Relaxed structures from a DFT study of these cases:
- an O vacancy with added N near the interface of amorphous Al2O3 on amorphous InGaZn4O7
- an O vacancy near the interface of amorphous Al2O3 on amorphous InGaZn4O7

They can include metastable forms and reference structures, such as a clean host or a free molecule. Learned potentials proposed many of the starting structures, and made any amorphous part.

A periodic cell (Al52Ga11In11NO154Zn44, charge -1), relaxed in r2SCAN:
273
Lattice="11 0 0 0 11 0 0 0 25.5228" pbc="T T T"
Al 3.627 1.339 0.02
Zn 3.557 4.393 0.058
Zn 0.56 1.321 0.212
O 5.518 3.898 0.174
O 8.557 7.725 0.156
Al 10.676 4.564 0.355
Zn 2.207 6.994 0.426
Zn 5.078 8.613 0.38
Ga 6.637 0.471 0.531
Zn 10.498 7.889 0.481
O 7 9.702 0.566
In 7.546 5.781 0.68
O 3.202 8.847 0.782
Zn 8.609 2.256 1.445
O 2.966 5.593 1.431
O 5.982 7.173 1.413
O 3.957 1.829 1.684
O 10.416 1.522 1.814
O 6.868 1.323 2.133
O 7.751 3.937 2.055
O 10.84 4.448 2.141
O 0.87 7.585 2.097
In 7.733 8.419 2.108
In 5.693 3.161 2.28
Zn 4.442 6.494 2.39
O 8.625 6.545 2.524
Zn 1.339 5.67 2.594
Zn 2.368 8.903 2.642
Zn 10.752 10.846 2.786
O 9.538 9.328 2.898
O 1.685 10.685 2.887
Ga 3.051 0.932 3.055
Zn 0.313 2.732 3.159
O 4.817 4.832 3.297
In 8.924 4.783 3.628
Zn 10.481 7.679 3.551
O 3.788 7.901 3.604
O 6.939 9.586 3.607
O 2.147 2.415 3.766
Zn 6.269 0.621 3.894
O 4.371 10.969 3.873
O 5.533 2.5 4.353
O 1.944 5.461 4.444
Zn 5.294 8.895 4.442
Ga 8.624 10.008 4.549
O 10.265 0.14 4.738
O 10.168 3.312 4.684
In 3.379 3.806 4.698
Zn 5.711 5.676 4.798
O 0.88 8.362 4.861
O 9.947 6.252 4.968
Zn 2.573 7.32 5.055
O 7.688 0.431 5.343
O 7.55 4.987 5.259
Zn 0.893 10.275 5.39
O 6.283 7.325 5.516
In 0.353 4.784 5.714
O 8.881 8.573 5.671
Zn 4.253 0.359 5.794
Zn 9.425 1.562 5.887
Ga 8.055 6.833 5.872
O 4.655 4.6 6.077
O 2.405 0.148 6.243
In 6.441 3.192 6.177
O 5.237 9.725 6.19
O 1.824 3.517 6.553
In 10.656 7.885 6.599
O 3.241 7.821 6.777
O 5.4 1.426 7.013
Zn 1.528 1.612 7.034
Zn 6.721 10.8 6.95
O 8.197 2.444 7.148
Zn 5.285 8.137 7.243
O 0.533 6.13 7.369
O 0.565 9.554 7.379
O 10.69 1.458 7.535
Zn 2.614 9.536 7.623
O 8.7 6.892 7.672
Zn 4.69 5.06 7.977
Zn 2.367 6.753 8.108
O 6.266 4.027 8.195
Ga 1.957 3.839 8.433
Zn 9.702 2.86 8.517
O 5.562 6.753 8.529
O 6.858 9.658 8.493
Zn 4.265 1.211 8.573
Zn 10.968 10.876 8.667
O 2.565 2.13 8.829
Zn 7.025 2.353 8.804
O 3.056 5.164 8.884
Zn 7.269 5.647 8.852
Zn 10.193 5.707 8.872
O 3.872 10.337 8.912
O 0.316 3.943 9.237
In 8.416 8.481 9.219
O 8.748 4.491 9.341
O 2.113 8.088 9.448
O 9.501 10.189 9.778
O 5.701 1.438 9.942
O 8.586 2.073 10.099
O 10.281 7.262 10.055
Zn 5.748 10.215 10.081
O 1.147 0.03 10.242
Zn 5.436 7.132 10.424
O 7.467 7.076 10.451
Ga 1.015 7.356 10.731
In 2.852 9.669 10.683
Ga 8.554 0.422 10.897
In 2.141 1.756 10.929
Ga 8.419 3.728 11.109
Zn 0.36 4.419 11.207
O 4.739 8.811 11.164
Ga 5.387 2.577 11.347
O 3.67 3.212 11.438
O 6.602 3.98 11.362
O 1.618 5.804 11.446
O 7.146 10.445 11.448
Zn 10.804 10.038 11.453
Zn 8.944 6.97 11.742
O 3.457 0.362 11.826
O 9.602 5.003 11.821
O 1.23 8.773 11.914
O 0.689 2.724 12.095
Zn 3.267 5.046 12.133
O 4.922 6.172 12.11
O 9.777 0.448 12.278
O 9.473 8.659 12.608
Zn 6.516 5.347 12.821
O 8.457 2.664 12.862
Zn 4.872 8.002 12.944
O 5.62 1.745 13.128
Zn 7.864 9.638 13.059
Ga 10.206 2.064 13.151
Al 4.13 0.639 13.4
O 8.04 6.273 13.645
Zn 0.177 8.483 13.597
Zn 9.836 5.436 13.762
Zn 1.638 2.875 14.024
O 3.202 7.703 13.978
Ga 7.156 2.441 14.119
Zn 4.37 3.265 14.086
N 2.846 4.487 14.142
O 6.423 8.415 14.105
O 4.325 10.107 14.289
O 0.274 1.395 14.444
O 3.196 1.681 14.375
O 10.465 3.775 14.406
O 6.258 4.092 14.395
O 0.159 6.755 14.373
O 7.258 10.728 14.612
Al 2.942 6.19 14.75
O 1.274 9.745 14.686
Al 2.909 9.164 14.926
Al 7.576 7.343 14.992
Al 5.839 9.833 15.244
Al 0.4 0.059 15.487
O 7.835 1.939 15.803
O 9.752 10.465 15.934
Al 8.171 0.227 15.998
O 4.271 5.716 15.992
O 8.93 7.861 16.003
Al 10.777 3.784 16.101
Al 5.964 4.786 16.067
Al 0.274 6.752 16.108
Al 3.05 4.195 16.242
O 1.95 6.15 16.248
O 6.683 6.427 16.187
O 1.504 3.257 16.324
O 4.68 3.277 16.258
O 5.376 0.204 16.569
O 3.192 8.716 16.569
O 10.225 5.442 16.686
O 6.318 8.922 16.7
O 0.944 0.488 17.04
O 7.47 4.231 17.005
Al 9.758 9.021 16.976
O 0.366 8.268 17.072
Al 4.888 1.778 17.173
O 9.891 2.897 17.28
Al 8.005 2.59 17.538
Al 1.606 1.954 17.563
Al 8.666 5.394 17.601
Al 3.438 6.342 17.552
O 7.761 10.989 17.738
Al 6.399 7.449 17.762
Al 1.969 8.752 17.805
O 3.303 1.545 17.963
O 3.113 4.618 18.012
Al 6.086 10.233 17.975
O 6.226 2.361 18.239
O 5.026 6.483 18.426
O 7.767 6.59 18.561
O 2.454 7.283 18.649
O 9.531 9.465 18.691
O 2.216 10.075 18.911
O 1.115 2.882 18.99
O 8.807 1.908 19.105
Al 10.224 3.074 19.137
O 5.949 8.797 19.073
Al 8.954 0.147 19.248
O 9.203 4.587 19.152
O 5.115 0.153 19.336
Al 3.346 0.37 19.305
Al 2.526 4.121 19.599
Al 5.788 3.079 19.765
O 6.475 4.678 20.093
O 1.138 5.306 20.056
Al 5.207 5.908 20.093
Al 10.017 8.521 20.08
O 3.984 3.043 20.157
Al 8.175 5.637 20.171
O 0.738 8.418 20.213
O 10.697 0.275 20.301
Al 2.005 6.992 20.347
O 9.327 7.014 20.465
Al 1.195 10.161 20.476
O 3.584 5.537 20.637
Al 5.038 8.626 20.578
O 7.781 10.792 20.568
Al 6.134 0.318 20.878
O 2.477 0.429 20.857
O 10.517 3.053 20.975
O 3.32 8.313 21.001
O 5.967 2.045 21.187
O 5.864 7.141 21.189
Al 0.541 4.408 21.432
Al 10.749 1.451 21.697
O 9.539 9.192 21.665
O 5.307 9.968 21.663
Al 4.329 2.582 21.888
O 2.158 3.784 22.012
O 8.378 5.557 22.033
O 1.835 6.624 22.146
Al 9.04 7.304 22.198
Al 8.426 10.48 22.248
O 0.956 10.08 22.415
O 9.239 1.131 22.547
Al 3.28 5.314 22.51
Al 2.357 0.32 22.648
O 3.993 1.123 22.818
O 4.718 4.061 22.823
Al 2.989 8.044 22.771
O 1.077 1.636 22.945
O 6.849 0.294 23.004
O 10.772 4.828 22.981
O 7.634 7.946 22.994
Al 5.984 7.203 23.087
O 4.221 6.794 23.161
O 10.446 7.489 23.283
O 7.546 3.371 23.398
Al 8.942 4.585 23.355
Al 10.624 9.301 23.411
Al 5.08 10.528 23.401
O 3.278 9.808 23.489
Al 7.892 1.651 23.565
Al 0.824 6.349 23.682
Al 1.647 3.267 23.773
O 8.975 9.939 23.918
Al 6.039 4.21 24.013
O 2.272 5.073 24.083
O 5.751 8.836 24.093
O 6.557 5.867 24.197
O 1.946 7.841 24.239
Al 7.705 8.873 24.56
O 3.042 2.744 24.746
Al 2.122 9.553 25.01
O 5.051 0.379 25.093
O 0.407 3.155 25.113
O 9.067 4.713 25.134
O 0.302 9.508 25.121
O 7.996 1.461 25.286
O 2.172 0.33 25.381
O 0.333 6.135 25.441

A periodic cell (Al52Ga11In11NO154Zn44, charge +3), relaxed in r2SCAN:
273
Lattice="11 0 0 0 11 0 0 0 25.5228" pbc="T T T"
Al 3.61 1.365 0.016
Zn 3.524 4.393 0.068
Zn 0.541 1.351 0.227
O 5.496 3.942 0.188
O 8.533 7.756 0.156
Al 10.655 4.585 0.358
Zn 2.197 7.004 0.417
Zn 5.068 8.65 0.368
Ga 6.619 0.497 0.514
Zn 10.478 7.913 0.465
O 6.963 9.721 0.568
In 7.53 5.819 0.687
O 3.185 8.862 0.78
Zn 8.593 2.307 1.42
O 2.964 5.61 1.436
O 5.985 7.205 1.416
O 3.924 1.894 1.675
O 10.403 1.564 1.837
O 6.851 1.359 2.119
O 7.744 3.978 2.076
O 0.867 7.604 2.095
In 7.723 8.455 2.121
O 10.834 4.473 2.151
In 5.692 3.197 2.281
Zn 4.448 6.514 2.377
Zn 1.343 5.688 2.599
O 8.673 6.599 2.562
Zn 2.367 8.899 2.631
Zn 10.664 10.895 2.777
Ga 3.045 0.967 3.026
O 9.525 9.343 2.977
O 1.652 10.692 3.007
Zn 0.328 2.776 3.176
O 4.867 4.883 3.328
Zn 10.484 7.671 3.527
In 8.944 4.813 3.634
O 3.787 7.903 3.622
O 6.947 9.568 3.682
Zn 6.312 0.606 3.845
O 2.156 2.421 3.826
O 4.386 10.98 3.798
O 5.47 2.501 4.387
Zn 5.247 8.95 4.443
O 1.951 5.453 4.459
Ga 8.651 9.988 4.64
O 10.201 3.362 4.723
In 3.442 3.841 4.665
O 10.289 0.147 4.798
Zn 5.754 5.755 4.83
O 0.959 8.393 4.844
O 9.964 6.323 5.045
Zn 1.091 10.351 5.047
Zn 2.631 7.277 5.091
O 7.574 5.001 5.277
O 7.668 0.428 5.363
O 6.374 7.379 5.592
Zn 4.281 0.548 5.661
In 0.38 4.819 5.756
Zn 9.43 1.57 5.899
Ga 8.15 6.834 5.925
O 8.931 8.643 5.891
O 4.67 4.653 6.101
O 2.424 0.209 6.174
In 6.457 3.237 6.178
O 4.979 9.742 6.213
In 10.81 7.96 6.585
O 1.841 3.567 6.671
Zn 1.513 1.656 6.936
O 3.303 7.646 6.858
Zn 6.604 10.776 6.871
O 5.396 1.449 7.014
O 8.224 2.472 7.155
Zn 5.363 8.108 7.237
Zn 2.914 9.572 7.349
O 0.588 6.143 7.449
O 10.728 1.458 7.582
O 0.91 9.301 7.658
O 8.72 6.787 7.758
Zn 4.71 5.145 7.964
O 6.262 4.02 8.237
Zn 2.328 6.824 8.273
O 6.707 9.583 8.384
Zn 4.25 1.169 8.537
Zn 9.737 2.837 8.549
Ga 2.002 3.815 8.52
Zn 0.103 10.794 8.527
O 5.631 6.753 8.59
Zn 7.033 2.324 8.767
O 2.614 2.116 8.927
Zn 7.331 5.562 8.867
Zn 10.284 5.693 8.938
O 3.872 10.285 8.944
O 3.152 5.088 9.133
In 8.264 8.433 9.055
O 8.85 4.432 9.412
O 0.447 3.953 9.468
O 9.504 10.044 9.556
O 5.706 1.391 9.899
O 2.537 7.562 10.002
Zn 5.665 10.199 10.025
O 8.614 1.985 10.104
O 1.158 10.921 10.197
O 10.545 7.029 10.325
O 7.566 7.028 10.45
Zn 5.562 7.277 10.443
Ga 8.563 0.258 10.697
In 2.845 9.577 10.669
In 2.117 1.65 10.925
Ga 8.497 3.628 11.134
Zn 3.529 5.181 11.109
Ga 1.173 7.163 11.133
Zn 10.768 9.768 11.127
Ga 5.47 2.449 11.348
O 4.765 8.829 11.291
O 7.158 10.314 11.268
O 6.689 3.849 11.417
Zn 0.435 4.346 11.401
O 3.797 3.253 11.645
Zn 9.048 6.876 11.708
O 3.394 0.31 11.866
O 9.649 4.872 11.963
O 4.983 6.098 12.03
O 1.197 8.789 11.994
O 9.783 0.171 12.094
O 0.712 2.56 12.183
O 1.737 5.669 12.172
O 9.32 8.572 12.62
Zn 6.573 5.277 12.79
Ga 10.202 1.685 12.942
Zn 7.673 9.521 12.936
O 8.591 2.592 12.983
Zn 4.633 7.817 12.975
O 5.663 1.533 13.058
Al 4.097 0.597 13.425
Zn 10.958 8.797 13.568
Zn 4.246 3.45 13.651
O 8.045 6.11 13.782
Zn 9.804 5.272 13.873
O 2.897 7.513 13.909
Ga 7.128 2.249 14.056
Al 1.737 6.061 14.075
O 6.316 8.315 14.056
O 3.256 1.9 14.233
Zn 1.497 2.644 14.201
O 0.146 6.965 14.25
O 6.185 3.902 14.302
O 0.554 4.454 14.415
O 4.17 10.042 14.368
O 10.994 1.439 14.546
O 7.173 10.682 14.538
N 3.446 5.079 14.553
O 1.215 9.796 14.722
Al 2.773 8.962 14.907
Al 7.482 7.282 15.003
Al 5.776 9.74 15.186
Al 0.28 0.048 15.538
O 4.041 5.397 15.602
O 7.826 1.887 15.821
O 8.963 7.83 15.944
O 9.639 10.442 15.898
Al 8.047 0.165 15.969
Al 6.133 4.53 15.984
Al 10.894 7.043 16.005
O 6.432 6.293 16.068
O 1.855 3.164 16.247
Al 0.509 4.467 16.25
O 1.54 6.037 16.212
O 5.423 0.085 16.544
O 5.001 3.184 16.534
O 10.057 5.594 16.522
O 3.04 8.348 16.537
O 6.384 8.806 16.616
O 7.644 4.173 16.883
Al 9.602 9.084 17.023
O 0.851 0.514 17.063
Al 3.354 3.298 17.098
O 0.252 8.421 17.052
O 10.628 3.288 17.291
Al 5.182 1.557 17.445
Al 3.082 6.361 17.366
Al 1.002 2.129 17.496
Al 7.99 2.556 17.51
Al 8.67 5.406 17.591
Al 6.215 7.337 17.669
O 7.724 10.931 17.726
Al 1.865 8.729 17.836
O 3.433 1.687 17.88
Al 6.107 10.1 17.942
O 3.013 4.654 18.091
O 4.806 6.412 18.225
O 6.457 2.351 18.432
O 7.65 6.576 18.438
O 2.257 7.224 18.635
O 9.15 1.909 18.706
O 9.467 9.5 18.713
O 2.235 10.111 18.822
O 5.739 8.73 18.983
O 1.261 2.808 19.117
O 9.134 4.609 19.128
Al 9.029 0.201 19.23
O 5.118 0.267 19.174
Al 3.272 0.483 19.223
Al 10.351 3.264 19.154
Al 2.493 4.138 19.782
Al 5.829 3.16 19.855
O 6.408 4.791 20.04
O 1.004 5.296 20.049
Al 5.073 5.971 19.967
Al 9.966 8.565 20.089
O 4.025 3.082 20.161
Al 8.086 5.689 20.153
O 0.686 8.469 20.154
O 10.683 0.308 20.279
Al 1.905 6.995 20.35
O 9.199 7.082 20.403
Al 1.188 10.187 20.45
O 7.797 10.941 20.512
O 3.495 5.577 20.62
Al 4.927 8.654 20.563
O 2.472 0.446 20.803
Al 6.128 0.382 20.819
O 10.465 3.094 20.963
O 3.217 8.349 20.977
O 5.768 7.169 21.111
O 5.982 2.09 21.227
Al 0.465 4.455 21.482
O 9.488 9.235 21.648
O 5.263 10.04 21.563
Al 10.733 1.483 21.688
Al 4.336 2.607 21.915
O 2.124 3.828 21.938
O 8.363 5.574 21.998
O 1.763 6.638 22.136
Al 8.989 7.331 22.176
Al 8.399 10.533 22.234
O 0.927 10.11 22.374
O 9.22 1.173 22.535
Al 3.248 5.353 22.517
Al 2.341 0.339 22.605
O 3.974 1.136 22.785
O 4.686 4.104 22.817
Al 2.925 8.081 22.761
O 1.076 1.671 22.909
O 6.828 0.313 22.971
O 10.716 4.848 23.019
O 7.582 7.971 22.96
O 4.173 6.839 23.126
Al 5.937 7.229 23.057
O 10.404 7.519 23.25
O 7.501 3.403 23.398
Al 8.878 4.627 23.372
Al 10.592 9.335 23.401
Al 5.059 10.564 23.368
O 3.24 9.844 23.47
Al 7.864 1.683 23.558
Al 0.775 6.379 23.689
Al 1.627 3.282 23.771
O 8.94 9.965 23.9
Al 6.003 4.249 24.024
O 2.234 5.08 24.06
O 5.713 8.879 24.059
O 6.532 5.903 24.173
O 1.909 7.864 24.235
Al 7.673 8.894 24.543
O 3.039 2.757 24.707
Al 2.099 9.582 25.015
O 5.035 0.417 25.07
O 0.396 3.174 25.117
O 0.276 9.54 25.105
O 9.034 4.733 25.152
O 7.981 1.485 25.277
O 2.155 0.348 25.446
O 0.308 6.16 25.443

A periodic cell (Al52Ga11In11NO154Zn44, charge -1), relaxed in r2SCAN:
273
Lattice="11 0 0 0 11 0 0 0 25.5228" pbc="T T T"
Al 3.622 1.352 0.046
Zn 3.57 4.404 0.05
Zn 0.554 1.33 0.213
O 5.521 3.893 0.169
O 8.562 7.75 0.161
Al 10.682 4.579 0.352
Zn 2.232 6.984 0.393
Zn 5.082 8.626 0.373
Ga 6.642 0.495 0.517
Zn 10.511 7.903 0.453
O 7.006 9.726 0.57
In 7.556 5.804 0.666
O 3.205 8.849 0.785
Zn 8.613 2.283 1.44
O 2.982 5.606 1.435
O 5.993 7.192 1.419
O 3.96 1.851 1.706
O 10.419 1.541 1.829
O 6.872 1.348 2.125
O 7.753 3.964 2.057
O 10.85 4.468 2.138
O 0.869 7.6 2.088
In 7.739 8.441 2.11
In 5.694 3.183 2.285
Zn 4.454 6.51 2.394
O 8.652 6.572 2.531
Zn 1.349 5.694 2.588
Zn 2.366 8.903 2.635
Zn 10.738 10.874 2.8
O 9.539 9.348 2.928
O 1.677 10.679 2.989
Ga 3.049 0.944 3.064
Zn 0.32 2.764 3.164
O 4.833 4.856 3.32
Zn 10.481 7.681 3.537
In 8.922 4.808 3.636
O 3.789 7.907 3.618
O 6.944 9.586 3.628
O 2.151 2.43 3.782
O 4.39 10.978 3.849
Zn 6.292 0.626 3.874
O 5.528 2.506 4.368
O 1.939 5.473 4.448
Zn 5.283 8.921 4.451
Ga 8.633 10.013 4.576
O 10.173 3.344 4.689
In 3.384 3.831 4.703
O 10.27 0.155 4.769
Zn 5.713 5.712 4.832
O 0.892 8.364 4.853
O 9.938 6.283 4.995
Zn 2.585 7.32 5.074
O 7.551 5.008 5.273
Zn 0.955 10.292 5.304
O 7.677 0.433 5.354
O 6.308 7.357 5.548
Zn 4.285 0.445 5.749
In 0.352 4.811 5.731
O 8.891 8.61 5.74
Zn 9.425 1.571 5.902
Ga 8.082 6.851 5.902
O 4.651 4.621 6.097
O 2.43 0.198 6.195
In 6.446 3.215 6.183
O 5.158 9.745 6.201
O 1.814 3.545 6.584
In 10.693 7.919 6.604
O 3.239 7.801 6.812
Zn 6.688 10.794 6.939
O 5.404 1.441 7.032
Zn 1.525 1.628 7.02
O 8.203 2.463 7.142
Zn 5.319 8.15 7.263
O 0.535 6.152 7.394
O 0.671 9.543 7.396
Zn 2.72 9.595 7.51
O 10.697 1.48 7.561
O 8.721 6.897 7.71
Zn 4.682 5.066 8.01
O 6.262 4.023 8.21
Zn 2.35 6.779 8.166
Zn 9.717 2.872 8.537
Ga 1.977 3.833 8.467
O 5.579 6.748 8.535
O 6.797 9.616 8.462
Zn 4.259 1.194 8.586
Zn 10.994 10.859 8.638
O 2.554 2.103 8.814
Zn 7.014 2.335 8.792
O 3.056 5.166 8.945
Zn 7.283 5.628 8.861
Zn 10.228 5.715 8.92
O 3.856 10.309 8.93
In 8.369 8.48 9.208
O 0.376 3.989 9.346
O 8.776 4.474 9.335
O 2.208 7.884 9.692
O 9.499 10.158 9.729
O 5.715 1.379 9.935
O 8.58 2.043 10.074
Zn 5.713 10.186 10.084
O 10.356 7.191 10.182
O 1.161 10.982 10.216
O 7.484 7.056 10.447
Zn 5.436 7.156 10.421
In 2.848 9.619 10.707
Ga 8.549 0.391 10.869
In 2.136 1.706 10.922
Ga 1.038 7.301 10.955
Ga 8.424 3.686 11.1
O 4.746 8.793 11.23
O 3.691 3.142 11.338
Zn 0.422 4.429 11.311
Ga 5.405 2.489 11.369
O 6.604 3.915 11.36
Zn 10.799 10.03 11.404
O 7.156 10.385 11.397
Zn 8.958 6.944 11.739
O 9.606 4.955 11.819
O 3.439 0.317 11.855
O 1.595 5.854 12.001
O 1.176 8.819 12.007
O 0.696 2.682 12.079
O 4.948 6.125 12.051
O 9.778 0.427 12.232
Zn 3.437 4.892 12.151
O 9.399 8.641 12.645
Zn 6.507 5.303 12.812
O 8.456 2.624 12.851
Zn 4.749 7.86 13.009
Zn 7.756 9.575 13.038
O 5.612 1.674 13.138
Ga 10.214 2.026 13.13
Al 4.117 0.539 13.438
O 8.03 6.253 13.626
Zn 0.032 8.603 13.663
Zn 9.697 5.304 13.768
O 2.985 7.573 13.864
Al 1.962 6.122 14.036
Ga 7.138 2.438 14.106
Zn 1.672 2.762 14.07
N 2.79 4.444 14.063
O 6.365 8.321 14.133
Zn 4.344 3.217 14.195
O 0.19 6.703 14.249
O 4.263 9.971 14.325
O 0.309 1.3 14.371
O 3.224 1.589 14.435
O 10.449 3.714 14.389
O 6.26 4.086 14.378
O 7.226 10.642 14.616
O 1.249 9.643 14.824
Al 2.87 8.945 14.939
Al 7.609 7.324 14.988
Al 5.806 9.76 15.264
Al 0.417 0.051 15.519
O 7.815 1.903 15.767
O 9.073 7.862 15.864
O 9.755 10.47 15.94
Al 8.155 0.2 15.97
O 4.393 5.738 16.021
O 1.822 6.053 15.981
Al 10.756 3.778 16.091
Al 2.964 4.503 16.075
Al 5.926 4.781 16.08
Al 0.17 6.739 16.066
O 1.497 3.308 16.247
O 4.659 3.278 16.21
O 6.902 6.367 16.273
O 5.344 0.159 16.563
O 10.104 5.428 16.59
O 3.209 8.448 16.589
O 6.369 8.896 16.717
O 0.936 0.56 17.044
O 7.399 4.151 17.03
Al 9.772 9.018 16.965
Al 4.859 1.783 17.11
O 0.355 8.216 17.081
O 9.869 2.863 17.242
Al 3.541 6.507 17.418
Al 1.644 2.032 17.492
Al 7.978 2.533 17.533
Al 8.535 5.399 17.53
O 7.761 0.012 17.72
Al 6.448 7.471 17.822
Al 1.949 8.672 17.823
O 3.302 1.552 17.938
O 3.073 4.753 17.9
Al 6.096 10.251 17.982
O 6.189 2.303 18.228
O 5.047 6.571 18.456
O 7.798 6.615 18.608
O 2.448 7.221 18.632
O 9.505 9.445 18.675
O 2.216 10.053 18.845
O 1.116 2.948 18.913
O 8.805 1.909 19.104
Al 10.218 3.084 19.089
O 9.193 4.586 19.088
O 6.017 8.834 19.101
Al 8.954 0.148 19.244
Al 3.326 0.362 19.249
O 5.083 0.126 19.33
Al 2.515 4.191 19.446
Al 5.751 3.096 19.721
O 3.947 3.12 20.091
O 6.469 4.687 20.066
O 1.157 5.299 20.067
Al 5.212 5.93 20.094
Al 10.02 8.502 20.065
Al 8.212 5.62 20.156
O 0.746 8.415 20.167
O 10.684 0.259 20.274
Al 2.045 6.968 20.337
Al 1.19 10.152 20.43
O 9.38 6.982 20.48
O 3.585 5.591 20.643
Al 5.054 8.648 20.577
O 7.76 10.819 20.558
O 2.454 0.431 20.801
Al 6.103 0.349 20.856
O 10.55 3.038 20.935
O 3.324 8.343 20.989
O 5.895 2.068 21.153
O 5.866 7.162 21.202
Al 0.592 4.365 21.421
O 9.521 9.19 21.642
Al 10.748 1.441 21.672
O 5.307 9.991 21.669
Al 4.239 2.641 21.842
O 8.378 5.549 22.031
O 2.207 3.755 22.052
O 1.841 6.641 22.145
Al 9.039 7.299 22.195
Al 8.411 10.491 22.228
O 0.955 10.075 22.375
O 9.238 1.138 22.527
Al 3.293 5.338 22.512
Al 2.352 0.325 22.596
O 3.96 1.157 22.781
O 4.72 4.087 22.813
Al 2.983 8.071 22.759
O 1.067 1.625 22.94
O 6.845 0.322 23.007
O 10.799 4.809 22.963
O 7.64 7.939 23.008
Al 5.981 7.219 23.089
O 4.217 6.828 23.172
Al 8.963 4.578 23.342
O 10.445 7.496 23.281
O 7.557 3.378 23.398
Al 10.622 9.311 23.385
Al 5.075 10.569 23.392
O 3.265 9.845 23.492
Al 7.903 1.659 23.561
Al 0.828 6.358 23.667
Al 1.649 3.268 23.783
O 8.972 9.951 23.896
Al 6.042 4.215 24
O 2.281 5.093 24.092
O 5.757 8.865 24.093
O 6.542 5.877 24.208
O 1.943 7.866 24.234
Al 7.706 8.891 24.554
O 3.029 2.747 24.768
Al 2.122 9.572 25.015
O 5.049 0.413 25.087
O 0.399 3.16 25.114
O 9.077 4.731 25.123
O 0.299 9.536 25.099
O 8.018 1.473 25.285
O 0.34 6.146 25.431
O 2.174 0.33 25.477
